Relaxed crystal structures

ScWCu2C (I4/mmm), relaxed in r2SCAN:
{"group": "I4/mmm", "cell": {"a": 4.207, "c": 14.999}, "sites": [["Sc", "4e", 0, 0, 0.1489], ["W", "4c", 0, 0.5, 0], ["Cu", "4d", 0, 0.5, 0.25], ["Cu", "4e", 0, 0, 0.3591], ["C", "2a", 0, 0, 0], ["C", "2b", 0, 0, 0.5]]}

ScWCu2C (P1), relaxed in r2SCAN:
{"group": "P1", "cell": {"a": 5.221, "b": 5.243, "c": 16.838, "alpha": 92.88, "beta": 84.38, "gamma": 119.87}, "sites": [["Sc", "1a", 0, 0, 0], ["W", "1a", 0.3367, 0.6739, 0.0003], ["W", "1a", 0.6626, 0.3257, -0.0006], ["C", "1a", 0.3087, -0.0002, 0.0805], ["C", "1a", 0.9757, 0.3392, 0.0788], ["C", "1a", 0.6375, 0.6618, 0.0787], ["C", "1a", 0.6905, -0.0008, 0.9194], ["C", "1a", 0.0244, 0.6615, 0.9213], ["C", "1a", 0.3626, 0.3373, 0.9212], ["W", "1a", 0.9508, 0.6679, 0.1462], ["W", "1a", 0.2841, 0.332, 0.146], ["Sc", "1a", 0.6159, 0.0007, 0.1636], ["W", "1a", 0.0494, 0.3321, 0.854], ["W", "1a", 0.7157, 0.6676, 0.8542], ["Sc", "1a", 0.3842, -0.0012, 0.8359], ["Cu", "1a", 0.0776, 0.0079, 0.2768], ["Cu", "1a", 0.5687, 0.4988, 0.2764], ["Cu", "1a", 0.0787, 0.4985, 0.2764], ["Sc", "1a", 0.549, 0.0035, 0.3545], ["Cu", "1a", 0.8715, 0.6687, 0.3899], ["Sc", "1a", 0.1934, 0.3406, 0.4337], ["Cu", "1a", 0.6643, 0.3251, 0.5028], ["Cu", "1a", 0.1796, 0.8452, 0.5028], ["Cu", "1a", 0.6671, 0.8465, 0.5027], ["Cu", "1a", 0.1267, 0.3274, 0.5981], ["Cu", "1a", 0.7965, 0.6663, 0.6119], ["Sc", "1a", 0.4532, -0.0004, 0.6426], ["Cu", "1a", 0.9267, 0.0031, 0.7247], ["Cu", "1a", 0.42, 0.4962, 0.7244], ["Cu", "1a", 0.927, 0.4973, 0.725]]}

Sc2W2C3 (C2/m), no spin, relaxed in r2SCAN:
{"group": "C2/m", "cell": {"a": 10.975, "b": 3.182, "c": 5.456, "beta": 108.1}, "sites": [["W", "4i", 0.3518, 0, 0.1654], ["Sc", "4i", 0.1161, 0, 0.3413], ["C", "4i", 0.7471, 0, 0.2443], ["C", "2d", 0.5, 0, 0.5]]}

ScWCu2C (C2/m), relaxed in r2SCAN:
{"group": "C2/m", "cell": {"a": 10.798, "b": 3.218, "c": 60.694, "beta": 89.45}, "sites": [["W", "4i", 0.8564, 0, 0.0082], ["W", "4i", 0.5472, 0, 0.0251], ["W", "4i", 0.2428, 0, 0.0365], ["W", "4i", 0.9376, 0, 0.0592], ["C", "4i", 0.3145, 0, 0.0677], ["Sc", "4i", 0.6664, 0, 0.0769], ["C", "4i", 0.0242, 0, 0.0889], ["Sc", "4i", 0.3857, 0, 0.1023], ["C", "4i", 0.7374, 0, 0.1116], ["W", "4i", 0.1187, 0, 0.1183], ["W", "4i", 0.773, 0, 0.1461], ["C", "4i", 0.1565, 0, 0.1531], ["Sc", "4i", 0.5084, 0, 0.1618], ["C", "4i", 0.8688, 0, 0.1752], ["Sc", "4i", 0.2278, 0, 0.1884], ["C", "4i", 0.5798, 0, 0.1968], ["W", "4i", 0.9618, 0, 0.2041], ["W", "4i", 0.6203, 0, 0.231], ["C", "4i", 1.0037, 0, 0.2394], ["Sc", "4i", 0.3511, 0, 0.2452], ["C", "4i", 0.7214, 0, 0.2604], ["Sc", "4i", 0.0906, 0, 0.2727], ["Sc", "4i", 0.8142, 0, 0.2923], ["Cu", "4i", 0.5029, 0, 0.3085], ["Cu", "4i", 0.1745, 0, 0.3205], ["Cu", "4i", 0.8691, 0, 0.3343], ["Sc", "4i", 0.5641, 0, 0.3522], ["Cu", "4i", 0.2701, 0, 0.3588], ["Cu", "4i", 0.7547, 0, 0.3892], ["Cu", "4i", 0.421, 0, 0.3897], ["Cu", "4i", 0.0884, 0, 0.3893], ["Cu", "4i", 0.5868, 0, 0.4211], ["Cu", "4i", 0.2534, 0, 0.4211], ["Cu", "4i", 0.9204, 0, 0.4211], ["Cu", "4i", 0.752, 0, 0.4525], ["Cu", "4i", 0.419, 0, 0.4526], ["Cu", "4i", 0.0854, 0, 0.4527], ["Cu", "4i", 0.5841, 0, 0.4843], ["Cu", "4i", 0.2507, 0, 0.4841], ["Cu", "4i", 0.9173, 0, 0.4842]]}

ScWCu2C (P4/nmm), relaxed in r2SCAN:
{"group": "P4/nmm", "origin": 2, "cell": {"a": 3.158, "c": 103.017}, "sites": [["W", "2c", 0.25, 0.25, 0.0078], ["W", "2c", 0.75, 0.75, 0.023], ["W", "2c", 0.25, 0.25, 0.0388], ["W", "2c", 0.75, 0.75, 0.0531], ["Sc", "2c", 0.25, 0.25, 0.0729], ["C", "2c", 0.75, 0.75, 0.073], ["W", "2c", 0.75, 0.75, 0.0938], ["C", "2c", 0.25, 0.25, 0.094], ["Sc", "2c", 0.25, 0.25, 0.1152], ["C", "2c", 0.75, 0.75, 0.1158], ["W", "2c", 0.75, 0.75, 0.1364], ["C", "2c", 0.25, 0.25, 0.1366], ["Sc", "2c", 0.25, 0.25, 0.1579], ["C", "2c", 0.75, 0.75, 0.1579], ["W", "2c", 0.75, 0.75, 0.1792], ["C", "2c", 0.25, 0.25, 0.1791], ["Sc", "2c", 0.25, 0.25, 0.2003], ["C", "2c", 0.75, 0.75, 0.2006], ["W", "2c", 0.75, 0.75, 0.2202], ["C", "2c", 0.25, 0.25, 0.2224], ["Sc", "2c", 0.25, 0.25, 0.2443], ["Cu", "2c", 0.75, 0.75, 0.2595], ["Cu", "2c", 0.25, 0.25, 0.2712], ["Sc", "2c", 0.75, 0.75, 0.2864], ["Cu", "2c", 0.25, 0.25, 0.3015], ["Cu", "2c", 0.75, 0.75, 0.3132], ["Sc", "2c", 0.25, 0.25, 0.3284], ["Cu", "2c", 0.75, 0.75, 0.3435], ["Cu", "2c", 0.25, 0.25, 0.3552], ["Sc", "2c", 0.75, 0.75, 0.3703], ["Cu", "2c", 0.25, 0.25, 0.3857], ["Cu", "2c", 0.75, 0.75, 0.3976], ["Cu", "2c", 0.25, 0.25, 0.4097], ["Cu", "2c", 0.75, 0.75, 0.4218], ["Cu", "2c", 0.25, 0.25, 0.4337], ["Cu", "2c", 0.75, 0.75, 0.4459], ["Cu", "2c", 0.25, 0.25, 0.4578], ["Cu", "2c", 0.75, 0.75, 0.47], ["Cu", "2c", 0.25, 0.25, 0.4819], ["Cu", "2c", 0.75, 0.75, 0.494]]}

ScWCu2C (P3), relaxed in r2SCAN:
{"group": "P3", "cell": {"a": 5.058, "c": 35.598}, "sites": [["Sc", "1a", 0, 0, 0.987], ["W", "1b", "1/3", "2/3", -0.0065], ["W", "1c", "2/3", "1/3", -0.007], ["C", "3d", 0.3393, -0.0004, 0.0321], ["W", "1a", 0, 0, 0.0705], ["W", "1b", "1/3", "2/3", 0.0713], ["W", "1c", "2/3", "1/3", 0.0712], ["C", "3d", 0.3331, 0.0004, 0.1109], ["W", "1a", 0, 0, 0.1508], ["W", "1b", "1/3", "2/3", 0.1507], ["W", "1c", "2/3", "1/3", 0.1509], ["C", "3d", 0.3327, 0, 0.1901], ["W", "1a", 0, 0, 0.2312], ["W", "1b", "1/3", "2/3", 0.23], ["W", "1c", "2/3", "1/3", 0.2306], ["C", "3d", 0.3314, -0.0109, 0.2683], ["Sc", "1a", 0, 0, 0.3139], ["W", "1b", "1/3", "2/3", 0.3079], ["Sc", "1c", "2/3", "1/3", 0.31], ["Cu", "3d", 0.4948, -0.0035, 0.3721], ["Sc", "1a", 0, 0, 0.4065], ["Cu", "1b", "1/3", "2/3", 0.4295], ["Sc", "1c", "2/3", "1/3", 0.4442], ["Cu", "3d", 0.1648, 0.3292, 0.4847], ["Sc", "1c", "2/3", "1/3", 0.5306], ["Cu", "1a", 0, 0, 0.5415], ["Sc", "1b", "1/3", "2/3", 0.5529], ["Cu", "3d", 0.8349, 0.6698, 0.5978], ["Sc", "1b", "1/3", "2/3", 0.6409], ["Cu", "1c", "2/3", "1/3", 0.6524], ["Cu", "1a", 0, 0, 0.6622], ["Cu", "3d", 0.5022, 0.0041, 0.7068], ["Sc", "1a", 0, 0, 0.742], ["Cu", "1b", "1/3", "2/3", 0.762], ["Sc", "1c", "2/3", "1/3", 0.7778], ["Cu", "3d", 0.1643, 0.328, 0.8186], ["Sc", "1c", "2/3", "1/3", 0.8618], ["Cu", "1b", "1/3", "2/3", 0.8749], ["Sc", "1a", 0, 0, 0.8934], ["Cu", "3d", 0.4954, 0.0022, 0.9315]]}

ScWCu2C (R-3m), relaxed in r2SCAN:
{"group": "R-3m", "cell": {"a": 7.98, "c": 21.069}, "sites": [["Sc", "18h", 0.8694, 0.1306, 0.0611], ["W", "18h", 0.1297, 0.8703, 0.1799], ["C", "3a", 0, 0, 0], ["C", "9d", 0.5, 0, 0.5], ["C", "6c", 0, 0, 0.1275], ["Cu", "3b", 0, 0, 0.5], ["Cu", "9e", 0.5, 0, 0], ["Cu", "6c", 0, 0, 0.2868], ["Cu", "18h", 0.8963, 0.1037, 0.4035]]}

Sc2W4C3 (C2/m), no spin, relaxed in r2SCAN:
{"group": "C2/m", "cell": {"a": 10.849, "b": 3.175, "c": 7.438, "beta": 110.81}, "sites": [["W", "4i", 0.1604, 0, 0.0299], ["W", "4i", 0.5228, 0, 0.238], ["C", "4i", 0.1658, 0, 0.3048], ["Sc", "4i", 0.8331, 0, 0.3929], ["C", "2d", 0.5, 0, 0.5]]}

ScWCu2C (P-1), relaxed in r2SCAN:
{"group": "P-1", "cell": {"a": 5.21, "b": 5.21, "c": 20.218, "alpha": 89.09, "beta": 89.09, "gamma": 74.06}, "sites": [["Sc", "2i", 0.0886, 0.087, 0.3273], ["Sc", "2i", 0.1355, 0.6364, 0.0838], ["Sc", "2i", 0.3692, 0.3687, 0.6704], ["Sc", "2i", 0.3933, 0.8951, 0.9185], ["W", "2i", 0.1162, 0.1182, 0.1752], ["W", "2i", 0.1155, 0.6115, 0.2359], ["W", "2i", 0.382, 0.3847, 0.8246], ["W", "2i", 0.3873, 0.8842, 0.7643], ["Cu", "2i", 0.0923, 0.1536, 0.0352], ["Cu", "2i", 0.1082, 0.6717, 0.5515], ["Cu", "2i", 0.1483, 0.1492, 0.5515], ["Cu", "2i", 0.1513, 0.564, 0.3706], ["Cu", "2i", 0.3288, 0.8918, 0.4487], ["Cu", "2i", 0.3461, 0.408, 0.9649], ["Cu", "2i", 0.3746, 0.3754, 0.4684], ["Cu", "2i", 0.4355, 0.8491, 0.6293], ["C", "2i", 0.1334, 0.1317, 0.8362], ["C", "2i", 0.1374, 0.6358, 0.752], ["C", "2i", 0.3648, 0.8622, 0.2473], ["C", "2i", 0.3688, 0.3662, 0.1629]]}

ScWC (Pmmn), no spin, relaxed in r2SCAN:
{"group": "Pmmn", "origin": 2, "cell": {"a": 3.182, "b": 4.221, "c": 6.492}, "sites": [["Sc", "2a", 0.25, 0.25, 0.3634], ["W", "2a", 0.25, 0.25, 0.9045], ["C", "2b", 0.25, 0.75, 0.8745]]}
